Relaxed surfaces of SiGa2O5 (C2/c)

Miller indices refer to the conventional cell with roughly a = 9.8 Å, b = 4.8 Å, c = 6.7 Å, beta = 110.7°. A slab's termination, or an adsorbate's site, needn't be the most stable one. Unless it was free, the lattice is the bulk crystal's, which may come from another functional.

A (001) slab (16 Ga, 40 O and 8 Si atoms), relaxed in r2SCAN:
64
Lattice="5.4338 0 0 -1.254 8.566 0 0 0 26.4475" pbc="T T F"
O 2.402 0.77 6.69
O 4.059 7.718 6.795
Si 0.031 8.34 7.293
O 4.901 2.516 7.4
O 0.884 6.91 7.62
Ga 3.491 1.593 7.975
Ga 2.722 7.152 7.976
O 3.341 5.357 8.248
O 1.011 0.54 8.711
Ga 0.691 2.536 8.693
Ga -0.28 5.79 8.667
O 0.864 4.456 8.982
O 4.013 0.082 9.101
O 2.525 2.85 9.089
Si 2.473 4.599 9.572
O -0.836 6.981 9.949
Si 0.068 0.111 10.144
O -0.087 1.87 10.335
O 2.121 6.125 10.346
O 3.804 4.404 10.645
O 1.586 0.233 11.052
Ga 4.728 3.111 11.598
Ga 3.804 6.134 11.581
Ga 1.339 7.361 11.635
O 1.226 3.707 11.661
O 3.286 8.173 11.656
Ga 1.748 1.878 11.896
O 3.515 1.859 12.348
O 0.127 6.064 12.297
O 2.516 5.704 12.991
O 0.434 1.41 13.137
Si 1.009 4.787 13.152
Si 4.334 0.56 13.296
O -0.524 3.937 13.31
O 1.573 8.209 13.456
O 1.828 3.488 14.1
O 3.962 7.849 14.15
Ga 3.595 3.469 14.551
O 4.117 1.64 14.786
Ga 0.615 2.236 14.85
O 0.803 5.74 14.791
Ga 2.75 6.552 14.812
Ga 0.286 7.779 14.866
O 3.758 5.114 15.396
O 1.54 0.943 15.802
O -0.004 3.477 16.112
O 1.969 7.788 16.101
Si -0.158 5.236 16.304
O -0.508 6.931 16.499
Si 2.87 0.748 16.875
O 1.33 5.265 17.347
O 2.818 2.496 17.358
O 4.479 0.891 17.465
O 4.333 4.807 17.737
Ga 4.653 2.81 17.754
Ga -1.065 8.123 17.781
O 0.749 8.556 18.2
Ga 1.853 3.754 18.473
Ga 1.368 6.76 18.472
O 3.205 7.003 18.828
O 0.442 2.831 19.047
Si 4.058 5.573 19.154
O 0.03 6.195 19.653
O 2.942 4.577 19.757

A (001) slab (8 Ga, 20 O and 4 Si atoms), relaxed in r2SCAN with the first 13 atoms held:
32
Lattice="4.7657 0 0 -2.3828 4.8834 0 0 0 25.8462" pbc="T T F"
O 0.878 3.967 10.608
O 4.067 1.364 11.209
Ga 2.392 0.781 11.847
O -1.551 4.277 11.916
Ga 0.009 2.89 11.984
O 1.684 2.307 12.622
O 0.878 4.587 13.224
Si 2.383 3.67 13.479
O -0.878 2.754 13.734
O 0.698 0.151 14.336
O 1.551 3.064 15.043
Ga -0.009 4.451 14.974
Ga -0.009 1.677 15.111
O 3.554 1.962 6.752
O 1.403 0.584 7.458
Si 0.029 1.429 7.601
O 0.721 2.896 8.03
Ga 2.436 2.239 8.231
O 3.941 0.659 8.83
Ga -0.083 4.371 8.913
O -1.692 3.525 9.406
O 1.476 0.891 10.083
Si 2.384 4.865 10.397
O 3.131 1.055 15.797
O -0.974 3.422 16.342
Si 2.368 2.395 16.666
O 0.948 1.434 16.79
O 1.541 3.675 17.658
Ga -0.05 0.477 18.103
Ga -0.277 3.473 18.13
O 3.456 1.868 18.217
O -1.043 4.767 19.091

A (10-1) slab (32 Ga, 80 O and 16 Si atoms), relaxed in r2SCAN:
128
Lattice="9.5314 0 0 4.7657 9.6436 0 0 0 26.6074" pbc="T T F"
O 5.728 9.5 6.91
O 6.294 4.653 6.951
O 12.768 8.505 7.627
O 8.709 3.704 7.723
O 3.861 3.38 7.757
Ga 4.784 5.205 7.798
O 8.1 8.189 7.79
Ga 2.371 0.484 7.885
O 6.594 2.247 8.075
O 5.25 7.12 8.103
Si 4.855 8.84 8.134
Ga 7.264 0.546 8.194
Si 7.105 4.027 8.244
O 10.262 7.098 8.25
O 1.732 2.329 8.252
Ga 9.451 5.429 8.302
O 3.004 5.473 8.414
O 4.162 0.656 8.485
Si 2.546 3.763 8.745
O 8.956 0.744 8.791
Si 9.384 8.587 8.772
O 7.741 5.581 8.888
Ga 4.928 2.328 8.967
Ga 6.9 7.215 8.96
Ga 12.036 7.204 9.003
Ga 9.559 2.46 9.071
O 5.663 4.26 9.322
O 6.272 9.109 9.329
O 10.923 9.183 9.302
O 10.558 4.386 9.37
O 3.249 3.313 10.212
O 8.108 3.251 10.198
O 8.709 8.139 10.241
O 13.32 8.056 10.191
O 5.673 2.146 10.823
O 10.447 2.194 10.931
O 6.221 6.998 10.855
O 11.014 7 10.921
Ga 4.829 4.182 11.117
Ga 7.089 9.022 11.133
Ga 9.535 4.169 11.246
Ga 11.91 8.958 11.201
O 7.832 1.031 11.442
O 3.073 1.065 11.421
O 4.067 5.851 11.426
O 8.863 5.89 11.462
Si 7.192 2.644 11.668
Si 4.721 7.468 11.677
Si 2.382 2.652 11.783
Si 9.543 7.481 11.78
O 6.502 4.24 11.941
O 11.229 4.257 12.027
O 5.41 9.069 11.952
O 10.233 9.081 12.007
Ga 7.151 5.958 12.24
Ga 4.762 1.128 12.259
Ga 9.512 1.12 12.296
Ga 11.93 5.945 12.305
O 3.916 3.139 12.525
O 8.003 7.975 12.534
O 8.661 3.109 12.591
O 12.788 7.93 12.587
O 1.566 2.064 13.337
O 6.318 2.051 13.259
O 5.582 6.879 13.271
O 10.362 6.892 13.349
O 3.891 1.013 14.02
O 8.018 5.835 14.016
O 8.677 0.968 14.073
O 3.233 5.804 14.082
Ga 4.75 2.998 14.303
Ga 7.168 7.823 14.311
Ga 11.918 7.816 14.348
Ga 9.529 2.985 14.367
O 5.451 4.686 14.581
O 11.213 9.506 14.6
O 10.178 4.703 14.666
O 6.504 9.518 14.655
Si 7.137 1.463 14.827
Si 4.767 6.291 14.825
Si 2.428 1.475 14.93
Si 9.488 6.3 14.94
O 7.817 3.054 15.146
O 3.081 3.093 15.182
O 4.075 7.878 15.186
O 8.848 7.913 15.166
Ga 7.145 4.775 15.361
Ga 9.535 9.629 15.407
Ga 11.851 4.761 15.49
Ga 4.825 9.565 15.474
O 5.666 1.943 15.687
O 6.233 6.749 15.676
O 10.459 1.946 15.752
O 11.007 6.797 15.784
O 7.971 0.805 16.366
O 3.36 0.888 16.416
O 3.9 5.63 16.396
O 8.572 5.692 16.41
O 6.121 4.557 17.237
O 11.017 4.684 17.285
O 10.523 9.404 17.305
O 5.642 9.478 17.278
Ga 7.121 6.484 17.536
Ga 4.644 1.74 17.604
Ga 9.78 1.729 17.648
Ga 11.752 6.615 17.64
O 8.939 3.362 17.72
Si 7.296 0.356 17.836
O 7.724 8.2 17.816
Si 4.602 5.18 17.862
O 12.518 8.288 18.122
O 4.145 3.471 18.194
Ga 7.229 3.514 18.305
O 6.418 1.845 18.358
Si 9.575 4.917 18.363
O 5.417 6.615 18.356
Ga 9.416 8.397 18.414
Si 2.293 0.104 18.474
O 1.898 1.823 18.505
O 10.086 6.697 18.532
Ga 4.778 8.46 18.723
O 8.58 0.754 18.817
Ga 2.364 3.739 18.809
O 3.288 5.563 18.85
O 7.971 5.239 18.884
O 3.912 0.438 18.98
O 10.386 4.29 19.656
O 6.186 9.086 19.697

A (310) slab (16 Ga, 40 O and 8 Si atoms), relaxed in r2SCAN:
64
Lattice="6.7078 0 0 1.7662 8.4753 0 0 0 23.8375" pbc="T T F"
O 3.245 1.814 6.896
O 0.467 0.707 7.106
O 3.277 5.974 7.14
O 6.158 3.395 7.62
Ga 1.609 2.031 7.689
Ga 2.517 7.539 7.727
Ga 4.733 2.247 7.807
O 1.661 4.093 7.812
O 7.412 6.489 7.92
Si 6.801 4.786 8.289
Si 3.067 4.852 8.29
Ga 5.88 7.522 8.47
O 5.307 5.654 8.628
O 4.867 0.705 8.88
O 3.84 3.527 8.96
O 4.067 7.998 9.051
O 1.457 1.874 9.603
O 2.875 5.678 9.715
O 7.157 4.661 9.938
O 1.844 8.223 10.255
Ga 4.658 6.152 10.408
O 6.35 7.265 10.429
Si 1.724 0.412 10.513
Ga 1.327 6.306 10.544
Si 5.17 0.492 10.619
O 5.689 2.162 10.752
Ga 3.989 3.12 10.806
Ga 0.704 3.072 10.878
O 3.455 1.162 11.003
O 4.827 4.668 11.491
O 3.886 7.465 11.499
O 2.349 3.58 11.798
O 1.183 1.312 12.04
O 5.413 0.224 12.346
O 1.413 5.902 12.339
O 6.785 3.729 12.834
Ga 2.828 1.82 12.96
Ga 6.251 1.772 13.031
O 4.551 2.729 13.085
Si 5.07 4.399 13.219
Si 1.808 4.48 13.325
Ga 3.972 7.061 13.293
O 5.656 6.102 13.408
Ga 7.349 7.215 13.429
O 3.454 5.144 13.582
O 3.083 0.231 13.899
O 2.424 7.689 14.123
O 2.075 3.018 14.234
O 1.231 5.369 14.786
O 6.4 1.364 14.878
O 5.373 4.186 14.957
O 6.699 7.713 15.21
Ga 6.127 5.845 15.367
Si 0.465 0.04 15.548
Si 3.439 0.106 15.548
O 4.594 6.877 15.918
O 1.871 0.798 16.025
Ga 5.507 2.645 16.031
Ga 1.923 2.861 16.149
Ga 2.782 5.828 16.111
O 4.082 1.497 16.217
O 3.066 4.184 16.731
O 2.022 7.393 16.698
O 6.995 3.078 16.941
